Relaxed structures: In0.75Ga0.25Sb/InAs0.125P0.0625Sb0.8125 on In0.5Al0.5Sb(001)

Each layer is strained to the substrate's lattice, and an alloy is one quasirandom cell.

Bulk In0.75Ga0.25Sb, strained in its (001) plane (4 Ga, 12 In and 16 Sb atoms), relaxed in r2SCAN+rVV10:
32
Lattice="8.9746 0 0 0 8.9746 0 0 0 13.0027" pbc="T T T"
In 4.501 0.019 0.79
In 8.955 0.026 0.778
Ga 4.509 4.463 0.789
In 8.961 4.466 0.78
Sb 2.351 4.472 2.349
Sb 2.25 0.008 2.438
Sb 6.63 4.486 2.376
Sb 6.721 8.974 2.466
In 2.308 2.264 4.084
In 6.669 2.266 4.089
In 2.312 6.705 4.089
In 6.672 6.706 4.094
Sb 0.001 2.254 5.657
Sb 8.969 6.72 5.682
Sb 4.488 2.244 5.858
Sb 4.506 6.731 5.885
In 8.953 0.016 7.339
Ga 4.508 4.469 7.349
In 8.954 4.472 7.336
Ga 4.507 0.018 7.357
Sb 2.342 0 8.884
Sb 6.641 4.403 8.941
Sb 2.334 4.486 8.856
Sb 6.629 0.093 8.969
In 2.286 2.26 10.543
Ga 6.667 2.267 10.536
In 2.302 6.714 10.54
In 6.678 6.72 10.54
Sb 8.873 2.247 12.047
Sb 0.004 6.733 12.136
Sb 4.571 2.332 12.188
Sb 4.49 6.636 12.278

Bulk InAs0.125P0.0625Sb0.8125, strained in its (001) plane (2 As, 16 In, 1 P and 13 Sb atoms), relaxed in r2SCAN+rVV10:
32
Lattice="8.9746 0 0 0 8.9746 0 0 0 13.0342" pbc="T T T"
In 0.005 4.585 0.73
In 0.084 8.886 0.823
In 4.486 4.506 0.853
In 4.383 8.945 0.942
Sb 2.2 4.521 2.46
Sb 6.777 4.538 2.457
As 2.191 8.917 2.46
Sb 6.763 8.928 2.455
In 2.217 2.14 3.96
In 6.746 2.243 4.047
In 2.11 6.811 4.11
In 6.876 6.738 4.198
Sb 0.02 2.233 5.685
Sb 4.462 2.229 5.674
P 0.026 6.749 5.671
Sb 4.474 6.746 5.667
In 0.017 4.635 7.183
In 0.003 8.834 7.202
In 4.477 4.507 7.335
In 4.49 8.956 7.359
Sb 2.198 4.534 8.947
Sb 6.781 4.533 8.947
Sb 2.197 8.932 8.947
Sb 6.783 8.933 8.947
In 2.22 2.246 10.551
In 6.754 2.232 10.575
In 2.15 6.733 10.676
In 6.829 6.748 10.696
Sb 4.471 2.218 12.248
As 0.017 6.758 12.25
Sb 4.475 6.751 12.243
Sb 0.015 2.226 12.251

A superlattice of the two layers (3 As, 5 Ga, 43 In, 2 P and 43 Sb atoms), relaxed in r2SCAN:
96
Lattice="8.9746 0 0 0 8.9746 0 0 0 39.053" pbc="T T T"
In 0.036 4.637 0.721
In 4.482 0.007 0.812
Ga 4.452 4.496 0.777
In 0.012 8.825 0.757
Sb 6.641 4.514 2.292
Sb 2.337 4.529 2.372
Sb 6.739 8.947 2.432
Sb 2.243 8.934 2.462
In 2.278 2.266 4.038
In 6.703 2.28 4.01
In 6.661 6.692 4.073
In 2.322 6.708 4.152
Sb 8.969 2.259 5.639
Sb 8.948 6.716 5.682
Sb 4.499 2.247 5.779
Sb 4.527 6.727 5.897
Ga 4.513 0.037 7.323
In 8.947 0.02 7.323
Ga 4.512 4.45 7.319
In 8.95 4.468 7.328
Sb 2.341 4.479 8.831
Sb 2.348 0.005 8.857
Sb 6.622 0.099 8.947
Sb 6.633 4.395 8.921
In 2.29 2.26 10.523
Ga 6.658 2.266 10.51
In 2.313 6.711 10.516
In 6.669 6.719 10.511
Sb 8.864 2.251 12.002
Sb 0 6.727 12.099
Sb 4.576 2.333 12.17
Sb 4.496 6.633 12.271
In 8.949 0.033 13.724
In 8.939 4.457 13.745
In 4.506 0.024 13.777
Ga 4.524 4.455 13.79
Sb 2.33 4.445 15.295
Sb 2.229 0.033 15.387
Sb 6.74 0.01 15.441
Sb 6.645 4.471 15.4
In 2.258 6.7 16.974
In 6.696 2.237 17.124
In 2.28 2.267 17.067
In 6.715 6.729 17.083
Sb 0.025 2.238 18.718
Sb 0.037 6.731 18.685
Sb 4.446 6.753 18.722
Sb 4.462 2.219 18.827
In 0.01 4.493 20.348
In 4.478 4.533 20.414
In 0.1 8.966 20.402
In 4.373 8.924 20.505
Sb 6.76 4.529 22.036
As 2.198 8.929 22.046
Sb 6.761 8.937 22.015
Sb 2.215 4.511 22.053
In 2.24 2.138 23.56
In 6.723 2.238 23.632
In 2.106 6.811 23.685
In 6.886 6.743 23.758
Sb 4.479 6.747 25.232
P 0.024 6.75 25.247
Sb 0.014 2.234 25.251
Sb 4.464 2.226 25.284
In 0.014 4.634 26.757
In 0.002 8.838 26.773
In 4.478 4.518 26.919
In 4.491 8.943 26.942
Sb 2.193 4.537 28.526
Sb 6.783 4.534 28.528
Sb 2.194 8.93 28.52
Sb 6.786 8.93 28.522
In 2.22 2.243 30.127
In 6.756 2.228 30.149
In 2.145 6.738 30.254
In 6.834 6.75 30.273
Sb 0.014 2.215 31.828
Sb 4.473 2.216 31.822
As 0.015 6.772 31.83
Sb 4.477 6.753 31.811
In 0.005 4.586 33.317
In 4.489 4.508 33.453
In 0.076 8.887 33.462
In 4.383 8.942 33.548
Sb 2.195 4.526 35.042
Sb 6.786 4.546 35.049
As 2.204 8.913 35.081
Sb 6.744 8.927 35.094
In 2.222 2.155 36.551
In 6.747 2.266 36.655
In 2.12 6.792 36.72
In 6.875 6.72 36.821
Sb 0.031 2.225 38.283
Sb 4.454 2.327 38.276
P 0.036 6.749 38.272
Sb 4.471 6.657 38.305
